Relaxed surfaces of TaSc4N5 (I4/m)

Miller indices refer to the conventional cell with roughly a = 7.1 Å, c = 4.4 Å. A slab's termination, or an adsorbate's site, needn't be the most stable one. Unless it was free, the lattice is the bulk crystal's, which may come from another functional.

A (001) slab (25 N, 20 Sc and 5 Ta atoms), relaxed in r2SCAN:
50
Lattice="7.0465 0 0 0 7.0465 0 0 0 23.7996" pbc="T T F"
N 5.025 0.68 7.444
N 0.68 2.021 7.444
N 6.367 5.025 7.444
N 2.021 6.367 7.444
Sc 2.812 1.411 7.502
Sc 5.635 2.812 7.502
N 3.523 3.523 7.517
Sc 1.411 4.234 7.502
Sc 4.234 5.635 7.502
Ta 0 0 7.672
N 0 0 9.65
N 2.829 1.451 9.634
N 5.595 2.829 9.634
N 1.451 4.217 9.634
N 4.217 5.595 9.634
Sc 4.913 0.697 9.719
Sc 0.697 2.133 9.719
Ta 3.523 3.523 9.731
Sc 6.349 4.913 9.719
Sc 2.133 6.349 9.719
Ta 0 0 11.9
N 4.965 0.698 11.9
Sc 2.843 1.419 11.9
N 0.698 2.081 11.9
Sc 5.628 2.843 11.9
N 3.523 3.523 11.9
Sc 1.419 4.204 11.9
N 6.349 4.965 11.9
Sc 4.204 5.628 11.9
N 2.081 6.349 11.9
N 0 0 14.15
Sc 4.913 0.697 14.08
Sc 0.697 2.133 14.08
Ta 3.523 3.523 14.069
Sc 6.349 4.913 14.08
Sc 2.133 6.349 14.08
N 2.829 1.451 14.165
N 5.595 2.829 14.165
N 1.451 4.217 14.165
N 4.217 5.595 14.165
Ta 0 0 16.128
Sc 2.812 1.411 16.297
Sc 5.635 2.812 16.297
N 3.523 3.523 16.283
Sc 1.411 4.234 16.297
Sc 4.234 5.635 16.297
N 5.025 0.68 16.356
N 0.68 2.021 16.356
N 6.367 5.025 16.356
N 2.021 6.367 16.356

A (310) slab (25 N, 20 Sc and 5 Ta atoms), relaxed in r2SCAN:
50
Lattice="4.4498 0 0 2.2249 11.1415 0 0 0 23.9271" pbc="T T F"
N 4.45 0.121 7.48
N 2.225 2.226 7.542
N 4.45 4.324 7.489
N 2.225 6.682 7.482
Sc 4.45 6.688 7.534
Sc 2.225 0.011 7.563
Sc 2.225 4.45 7.585
Sc 2.225 8.901 7.557
N 4.45 8.92 7.566
Ta 4.45 2.225 7.701
N 4.45 2.231 9.687
Sc 2.225 6.691 9.735
N 4.45 6.73 9.689
N 2.225 8.91 9.699
Ta 4.45 8.91 9.746
N 4.45 11.091 9.705
Sc 2.225 2.212 9.773
N 2.225 4.452 9.755
Sc 4.45 4.503 9.777
Sc 2.225 11.106 9.802
N 2.225 6.634 11.943
Sc 2.225 8.896 11.945
N 4.45 8.919 11.92
Sc 2.225 0.017 11.982
Sc 4.45 2.231 11.959
N 2.225 2.279 11.984
Ta 2.225 4.457 11.964
N 4.45 4.457 11.964
Sc 4.45 6.682 11.968
N 2.225 11.135 12.008
Sc 4.45 8.948 14.125
N 2.225 0.003 14.228
Ta 4.45 0.003 14.182
Sc 2.225 2.222 14.192
N 4.45 2.183 14.238
Sc 4.45 4.411 14.15
N 2.225 4.461 14.172
Sc 2.225 6.701 14.154
N 4.45 6.682 14.24
N 2.225 8.964 14.222
Ta 4.45 6.688 16.226
Sc 2.225 4.463 16.342
Sc 2.225 0.012 16.37
N 2.225 2.231 16.445
Sc 4.45 2.225 16.393
N 4.45 4.589 16.438
N 2.225 6.687 16.385
N 4.45 8.792 16.447
Sc 2.225 8.902 16.364
N 2.225 11.135 16.361
